Relaxed structures from a DFT study of Ru(OH) adsorbed on Ru(10-15)

They can include metastable forms and reference structures, such as a clean host or a free molecule. Learned potentials proposed many of the starting structures, and made any amorphous part.

A slab (HORu81), relaxed in rev-vdW-DF2 with the first 40 atoms held:
83
Lattice="12.5651 0 0 -1.1695 10.7792 0 0 0 22.5" pbc="T T F"
Ru 6.883 0.747 6
Ru 6.591 3.442 6
Ru 6.299 6.136 6
Ru 6.006 8.831 6
Ru 0.308 0.034 6.134
Ru 0.016 2.728 6.134
Ru -0.276 5.423 6.134
Ru -0.569 8.118 6.134
Ru 4.544 1.856 6.804
Ru 4.252 4.551 6.804
Ru 3.96 7.246 6.804
Ru 3.667 9.941 6.804
Ru 10.535 1.143 6.937
Ru 10.242 3.838 6.937
Ru 9.95 6.533 6.937
Ru 9.657 9.227 6.937
Ru 2.498 0.271 7.607
Ru 2.205 2.966 7.607
Ru 1.913 5.661 7.607
Ru 1.621 8.355 7.607
Ru 8.196 2.252 7.741
Ru 7.903 4.947 7.741
Ru 7.611 7.642 7.741
Ru 7.318 10.337 7.741
Ru 0.159 1.381 8.411
Ru -0.134 4.075 8.411
Ru -0.426 6.77 8.411
Ru -0.718 9.465 8.411
Ru 6.149 0.667 8.544
Ru 5.857 3.362 8.544
Ru 5.564 6.057 8.544
Ru 5.272 8.752 8.544
Ru 10.385 2.49 9.214
Ru 10.092 5.185 9.214
Ru 9.8 7.88 9.214
Ru 9.508 10.574 9.214
Ru 3.81 1.777 9.348
Ru 3.518 4.471 9.348
Ru 3.225 7.166 9.348
Ru 2.933 9.861 9.348
Ru 8.344 0.906 10.006
Ru 8.045 3.603 10
Ru 7.763 6.295 10.009
Ru 7.461 8.986 10
Ru 1.766 0.192 10.124
Ru 1.474 2.886 10.123
Ru 1.182 5.583 10.113
Ru 0.892 8.274 10.113
Ru 6.004 2.015 10.798
Ru 5.706 4.714 10.801
Ru 5.413 7.401 10.802
Ru 5.128 10.101 10.798
Ru 11.981 1.3 10.933
Ru 11.682 3.993 10.933
Ru 11.376 6.688 10.947
Ru 11.096 9.384 10.933
Ru 3.92 0.428 11.648
Ru 3.34 5.815 11.642
Ru 3.05 8.509 11.645
Ru 3.633 3.119 11.651
Ru 9.333 5.099 11.735
Ru 9.04 7.801 11.734
Ru 9.634 2.455 11.773
Ru 8.767 10.449 11.772
Ru 1.575 1.534 12.331
Ru 1.31 4.256 12.325
Ru 0.984 6.923 12.325
Ru 0.731 9.594 12.324
Ru 7.552 0.82 12.513
Ru 7.244 3.527 12.476
Ru 6.968 6.211 12.472
Ru 6.66 8.89 12.478
Ru 11.83 2.627 13.104
Ru 11.615 5.335 13.088
Ru 11.321 8.059 13.089
Ru 10.952 10.751 13.103
Ru 5.315 1.938 13.23
Ru 5.019 4.634 13.234
Ru 4.726 7.33 13.235
Ru 4.438 10.029 13.229
Ru 9.96 1.078 13.857
H 8.233 0.855 15.597
O 9.2 0.997 15.57

A slab (HORu81), relaxed in rev-vdW-DF2 with the first 40 atoms held:
83
Lattice="12.5651 0 0 -1.1695 10.7792 0 0 0 22.5" pbc="T T F"
Ru 6.883 0.747 6
Ru 6.591 3.442 6
Ru 6.299 6.136 6
Ru 6.006 8.831 6
Ru 0.308 0.034 6.134
Ru 0.016 2.728 6.134
Ru -0.276 5.423 6.134
Ru -0.569 8.118 6.134
Ru 4.544 1.856 6.804
Ru 4.252 4.551 6.804
Ru 3.96 7.246 6.804
Ru 3.667 9.941 6.804
Ru 10.535 1.143 6.937
Ru 10.242 3.838 6.937
Ru 9.95 6.533 6.937
Ru 9.657 9.227 6.937
Ru 2.498 0.271 7.607
Ru 2.205 2.966 7.607
Ru 1.913 5.661 7.607
Ru 1.621 8.355 7.607
Ru 8.196 2.252 7.741
Ru 7.903 4.947 7.741
Ru 7.611 7.642 7.741
Ru 7.318 10.337 7.741
Ru 0.159 1.381 8.411
Ru -0.134 4.075 8.411
Ru -0.426 6.77 8.411
Ru -0.718 9.465 8.411
Ru 6.149 0.667 8.544
Ru 5.857 3.362 8.544
Ru 5.564 6.057 8.544
Ru 5.272 8.752 8.544
Ru 10.385 2.49 9.214
Ru 10.092 5.185 9.214
Ru 9.8 7.88 9.214
Ru 9.508 10.574 9.214
Ru 3.81 1.777 9.348
Ru 3.518 4.471 9.348
Ru 3.225 7.166 9.348
Ru 2.933 9.861 9.348
Ru 8.335 0.905 10.022
Ru 8.048 3.601 10.006
Ru 7.764 6.295 10.008
Ru 7.462 8.988 10
Ru 1.763 0.191 10.124
Ru 1.474 2.886 10.123
Ru 1.184 5.586 10.111
Ru 0.892 8.272 10.112
Ru 6.01 2.009 10.812
Ru 5.705 4.713 10.798
Ru 5.413 7.402 10.797
Ru 5.131 10.108 10.81
Ru 11.982 1.302 10.931
Ru 11.684 3.995 10.932
Ru 11.377 6.688 10.948
Ru 11.097 9.385 10.933
Ru 3.913 0.429 11.637
Ru 3.334 5.812 11.64
Ru 3.043 8.511 11.645
Ru 3.632 3.116 11.651
Ru 9.335 5.093 11.737
Ru 9.038 7.808 11.736
Ru 9.643 2.479 11.752
Ru 8.776 10.424 11.753
Ru 1.576 1.534 12.333
Ru 1.313 4.261 12.324
Ru 0.985 6.924 12.325
Ru 0.727 9.591 12.327
Ru 7.238 3.546 12.474
Ru 6.967 6.212 12.471
Ru 6.654 8.867 12.475
Ru 7.529 0.817 12.604
Ru 11.843 2.628 13.109
Ru 11.617 5.33 13.094
Ru 11.315 8.064 13.094
Ru 10.954 10.764 13.109
Ru 5.269 1.956 13.239
Ru 5.013 4.635 13.229
Ru 4.718 7.327 13.228
Ru 4.391 9.993 13.232
Ru 9.929 1.075 13.773
O 8.158 0.883 14.724
H 8.016 0.001 15.124

A slab (HORu81), relaxed in rev-vdW-DF2 with the first 40 atoms held:
83
Lattice="12.5651 0 0 -1.1695 10.7792 0 0 0 22.5" pbc="T T F"
Ru 6.883 0.747 6
Ru 6.591 3.442 6
Ru 6.299 6.136 6
Ru 6.006 8.831 6
Ru 0.308 0.034 6.134
Ru 0.016 2.728 6.134
Ru -0.276 5.423 6.134
Ru -0.569 8.118 6.134
Ru 4.544 1.856 6.804
Ru 4.252 4.551 6.804
Ru 3.96 7.246 6.804
Ru 3.667 9.941 6.804
Ru 10.535 1.143 6.937
Ru 10.242 3.838 6.937
Ru 9.95 6.533 6.937
Ru 9.657 9.227 6.937
Ru 2.498 0.271 7.607
Ru 2.205 2.966 7.607
Ru 1.913 5.661 7.607
Ru 1.621 8.355 7.607
Ru 8.196 2.252 7.741
Ru 7.903 4.947 7.741
Ru 7.611 7.642 7.741
Ru 7.318 10.337 7.741
Ru 0.159 1.381 8.411
Ru -0.134 4.075 8.411
Ru -0.426 6.77 8.411
Ru -0.718 9.465 8.411
Ru 6.149 0.667 8.544
Ru 5.857 3.362 8.544
Ru 5.564 6.057 8.544
Ru 5.272 8.752 8.544
Ru 10.385 2.49 9.214
Ru 10.092 5.185 9.214
Ru 9.8 7.88 9.214
Ru 9.508 10.574 9.214
Ru 3.81 1.777 9.348
Ru 3.518 4.471 9.348
Ru 3.225 7.166 9.348
Ru 2.933 9.861 9.348
Ru 8.343 0.9 10.014
Ru 8.04 3.597 10.009
Ru 7.754 6.302 10.008
Ru 7.474 8.989 10.009
Ru 1.773 0.191 10.113
Ru 1.472 2.888 10.128
Ru 1.182 5.58 10.123
Ru 0.893 8.277 10.116
Ru 6.008 2.02 10.796
Ru 5.711 4.703 10.795
Ru 5.411 7.41 10.8
Ru 5.121 10.092 10.803
Ru 11.975 1.298 10.941
Ru 11.698 4.006 10.934
Ru 11.399 6.685 10.941
Ru 11.087 9.384 10.943
Ru 3.933 0.424 11.644
Ru 3.628 3.124 11.649
Ru 3.047 8.509 11.648
Ru 9.634 2.333 11.748
Ru 9.339 5.17 11.714
Ru 3.341 5.813 11.653
Ru 9.047 7.787 11.733
Ru 8.748 10.495 11.739
Ru 1.599 1.518 12.33
Ru 1.289 4.232 12.336
Ru 1.011 6.94 12.331
Ru 0.697 9.619 12.323
Ru 7.541 0.806 12.483
Ru 6.955 6.217 12.479
Ru 6.676 8.903 12.472
Ru 7.253 3.508 12.566
Ru 11.828 2.637 13.077
Ru 11.52 5.33 13.139
Ru 11.329 8.054 13.091
Ru 11.032 10.744 13.088
Ru 5.316 1.943 13.236
Ru 5.027 4.634 13.237
Ru 4.728 7.333 13.234
Ru 4.436 10.017 13.237
Ru 9.524 3.804 13.757
O 10.877 4.704 15.064
H 11.503 4.17 15.589

A slab (HORu81), relaxed in rev-vdW-DF2 with the first 40 atoms held:
83
Lattice="12.5651 0 0 -1.1695 10.7792 0 0 0 22.5" pbc="T T F"
Ru 6.883 0.747 6
Ru 6.591 3.442 6
Ru 6.299 6.136 6
Ru 6.006 8.831 6
Ru 0.308 0.034 6.134
Ru 0.016 2.728 6.134
Ru -0.276 5.423 6.134
Ru -0.569 8.118 6.134
Ru 4.544 1.856 6.804
Ru 4.252 4.551 6.804
Ru 3.96 7.246 6.804
Ru 3.667 9.941 6.804
Ru 10.535 1.143 6.937
Ru 10.242 3.838 6.937
Ru 9.95 6.533 6.937
Ru 9.657 9.227 6.937
Ru 2.498 0.271 7.607
Ru 2.205 2.966 7.607
Ru 1.913 5.661 7.607
Ru 1.621 8.355 7.607
Ru 8.196 2.252 7.741
Ru 7.903 4.947 7.741
Ru 7.611 7.642 7.741
Ru 7.318 10.337 7.741
Ru 0.159 1.381 8.411
Ru -0.134 4.075 8.411
Ru -0.426 6.77 8.411
Ru -0.718 9.465 8.411
Ru 6.149 0.667 8.544
Ru 5.857 3.362 8.544
Ru 5.564 6.057 8.544
Ru 5.272 8.752 8.544
Ru 10.385 2.49 9.214
Ru 10.092 5.185 9.214
Ru 9.8 7.88 9.214
Ru 9.508 10.574 9.214
Ru 3.81 1.777 9.348
Ru 3.518 4.471 9.348
Ru 3.225 7.166 9.348
Ru 2.933 9.861 9.348
Ru 8.331 0.905 10.011
Ru 8.047 3.607 10.011
Ru 7.764 6.296 10.008
Ru 7.464 8.982 10.01
Ru 1.764 0.191 10.127
Ru 1.471 2.885 10.126
Ru 1.185 5.581 10.116
Ru 0.894 8.276 10.117
Ru 6.003 2.01 10.796
Ru 5.705 4.717 10.8
Ru 5.413 7.399 10.802
Ru 5.129 10.104 10.795
Ru 11.992 1.302 10.927
Ru 11.684 3.996 10.948
Ru 11.377 6.688 10.946
Ru 11.099 9.382 10.948
Ru 3.922 0.427 11.649
Ru 3.336 5.814 11.648
Ru 3.05 8.509 11.646
Ru 9.622 2.485 11.723
Ru 3.631 3.12 11.652
Ru 9.332 5.099 11.735
Ru 9.04 7.801 11.734
Ru 8.76 10.416 11.724
Ru 1.61 1.538 12.322
Ru 1.3 4.247 12.329
Ru 0.984 6.923 12.326
Ru 0.719 9.601 12.329
Ru 7.245 3.525 12.48
Ru 6.965 6.21 12.474
Ru 6.662 8.892 12.483
Ru 7.541 0.819 12.572
Ru 11.802 2.618 13.115
Ru 11.618 5.354 13.093
Ru 11.327 8.04 13.093
Ru 10.92 10.754 13.112
Ru 5.316 1.94 13.239
Ru 5.017 4.639 13.234
Ru 4.724 7.323 13.235
Ru 4.44 10.027 13.236
Ru 9.799 1.064 13.745
O 11.637 1.264 14.834
H 11.941 1.301 15.758
